Relaxed crystal structures

Ga(NO2)3 (R-3c), relaxed in r2SCAN:
{"group": "R-3c", "cell": {"a": 7.751, "c": 19.831}, "sites": [["Ga", "6b", 0, 0, 0], ["N", "18e", 0.5306, 0, 0.25], ["O", "36f", 0.6872, 0.129, 0.2787]]}

Ga3O(NO2)3(NO3)4 (R3), relaxed in r2SCAN:
{"group": "R3", "cell": {"a": 8.301, "c": 21.252}, "sites": [["Ga", "9b", 0.2517, 0.0933, 0], ["O", "3a", 0, 0, 0.0003], ["N", "3a", 0, 0, 0.6694], ["O", "9b", 0.5293, 0.1727, 0.0028], ["O", "9b", 0.3001, 0.2421, 0.0773], ["O", "9b", 0.1137, 0.3553, 0.0541], ["N", "9b", 0.2295, 0.3454, 0.0918], ["O", "9b", 0.2769, 0.4342, 0.1391], ["O", "9b", 0.3077, 0.301, 0.9396], ["O", "9b", 0.0543, 0.3106, 0.9264], ["N", "9b", 0.2182, 0.3615, 0.9097]]}

Na3Ga3As4O12 (I-43d), relaxed in r2SCAN:
{"group": "I-43d", "cell": {"a": 11.432}, "sites": [["Ga", "12a", 0.375, 0, 0.25], ["Na", "12b", 0.875, 0, 0.25], ["As", "16c", 0.1937, 0.1937, 0.1937], ["O", "48e", 0.1283, 0.2967, 0.2899]]}

K3Ga3As4O12 (I-43d), relaxed in r2SCAN:
{"group": "I-43d", "cell": {"a": 11.885}, "sites": [["Ga", "12a", 0.375, 0, 0.25], ["K", "12b", 0.875, 0, 0.25], ["As", "16c", 0.1902, 0.1902, 0.1902], ["O", "48e", 0.1291, 0.2771, 0.2947]]}

Li3Ga3As4O12 (I-43d), relaxed in r2SCAN:
{"group": "I-43d", "cell": {"a": 11.043}, "sites": [["Ga", "12a", 0.375, 0, 0.25], ["Li", "12b", 0.875, 0, 0.25], ["As", "16c", 0.1961, 0.1961, 0.1961], ["O", "48e", 0.1281, 0.3108, 0.2869]]}

Na3Ga3As4O12 (F-43c), relaxed in r2SCAN:
{"group": "F-43c", "cell": {"a": 14.413}, "sites": [["Ga", "24d", 0.25, 0, 0], ["Na", "24c", 0, 0.25, 0.25], ["As", "32e", 0.1365, 0.1365, 0.1365], ["O", "96h", 0.0271, 0.1055, 0.1822]]}

Na3Ga3Sb4O12 (I-43d), relaxed in r2SCAN:
{"group": "I-43d", "cell": {"a": 11.762}, "sites": [["Ga", "12a", 0.375, 0, 0.25], ["Na", "12b", 0.875, 0, 0.25], ["Sb", "16c", 0.1876, 0.1876, 0.1876], ["O", "48e", 0.1214, 0.3005, 0.29]]}

GaSi3O3N3 (P-6m2), relaxed in r2SCAN:
{"group": "P-6m2", "cell": {"a": 7.821, "c": 2.905}, "sites": [["Ga", "1c", "1/3", "2/3", 0], ["N", "3j", 0.1974, 0.8026, 0], ["Si", "3k", 0.1283, 0.8717, 0.5], ["O", "3k", 0.8895, 0.1105, 0.5]]}

Li3Ga3As4O12 (P21212), relaxed in r2SCAN:
{"group": "P2_12_12", "cell": {"a": 5.965, "b": 14.058, "c": 7.702}, "sites": [["Ga", "2b", 0, 0.5, 0.826], ["Li", "2b", 0, 0.5, 0.1859], ["Ga", "4c", 0.4272, 0.2229, 0.7104], ["Li", "4c", 0.433, 0.2186, 0.2864], ["As", "4c", 0.0798, 0.1281, -0.0014], ["As", "4c", 0.7687, 0.0957, 0.5016], ["O", "4c", 0.3271, 0.0588, 0.0069], ["O", "4c", 0.339, 0.2816, 0.5054], ["O", "4c", 0.1403, 0.2038, 0.1786], ["O", "4c", 0.1607, 0.2039, 0.8262], ["O", "4c", 0.5989, 0.0984, 0.3104], ["O", "4c", 0.5561, 0.1067, 0.6615]]}

Li3Ga3As4O12 (P21212), relaxed in r2SCAN:
{"group": "P2_12_12", "cell": {"a": 6.005, "b": 13.798, "c": 7.694}, "sites": [["Ga", "2b", 0, 0.5, 0.1699], ["Li", "2b", 0, 0.5, 0.809], ["Ga", "4c", 0.4266, 0.2299, 0.7103], ["Li", "4c", 0.4368, 0.2071, 0.2821], ["As", "4c", 0.0762, 0.1278, 0.986], ["As", "4c", 0.7836, 0.0948, 0.5032], ["O", "4c", 0.3196, 0.0551, 0.9944], ["O", "4c", 0.3588, 0.2792, 0.4932], ["O", "4c", 0.1375, 0.1952, 0.1783], ["O", "4c", 0.1641, 0.2122, 0.8278], ["O", "4c", 0.6193, 0.0976, 0.3265], ["O", "4c", 0.5615, 0.1061, 0.684]]}
